Relaxed crystal structures

MnPtF6 (R-3), relaxed in HSE06:
{"group": "R-3", "cell": {"a": 5.318, "c": 13.997}, "sites": [["Mn", "3a", 0, 0, 0], ["Pt", "3b", 0, 0, 0.5], ["F", "18f", 0.2872, 0.3499, 0.0866]]}

MnPdF6 (P-31c), relaxed in r2SCAN+U:
{"group": "P-31c", "cell": {"a": 4.939, "c": 9.398}, "sites": [["Mn", "2b", 0, 0, 0], ["Pd", "2c", "1/3", "2/3", 0.25], ["F", "12i", 0.3254, 0.3457, 0.1275]]}

MnPdF6 (P312), relaxed in r2SCAN+U:
{"group": "P312", "cell": {"a": 4.903, "c": 4.729}, "sites": [["Mn", "1a", 0, 0, 0], ["Pd", "1d", "1/3", "2/3", 0.5], ["F", "6l", 0.3257, 0.343, 0.2557]]}

K2MgMnF6 (P4/mmm), relaxed in r2SCAN+U:
{"group": "P4/mmm", "cell": {"a": 4.098, "c": 8.181}, "sites": [["Mn", "1a", 0, 0, 0], ["Mg", "1b", 0, 0, 0.5], ["K", "2h", 0.5, 0.5, 0.2566], ["F", "2f", 0, 0.5, 0], ["F", "2e", 0, 0.5, 0.5], ["F", "2g", 0, 0, 0.2614]]}

K2CuMnF6 (Cmmm), relaxed in r2SCAN+U:
{"group": "Cmmm", "cell": {"a": 8.297, "b": 11.564, "c": 5.772}, "sites": [["K", "4e", 0.25, 0.25, 0], ["K", "4h", 0.2382, 0, 0.5], ["Cu", "2a", 0, 0, 0], ["Cu", "2b", 0.5, 0, 0], ["Mn", "4j", 0, 0.2552, 0.5], ["F", "4f", 0.25, 0.25, 0.5], ["F", "4g", 0.2288, 0, 0], ["F", "8n", 0, 0.1297, 0.2512], ["F", "8n", 0, 0.3815, 0.2419]]}

K2CuMnF6 (Cmmm), relaxed in r2SCAN+U:
{"group": "Cmmm", "cell": {"a": 8.394, "b": 7.964, "c": 4.134}, "sites": [["Mn", "2a", 0, 0, 0], ["Cu", "2b", 0.5, 0, 0], ["K", "4f", 0.25, 0.25, 0.5], ["F", "2d", 0, 0, 0.5], ["F", "2c", 0.5, 0, 0.5], ["F", "4g", 0.2444, 0, 0], ["F", "4i", 0, 0.2612, 0]]}
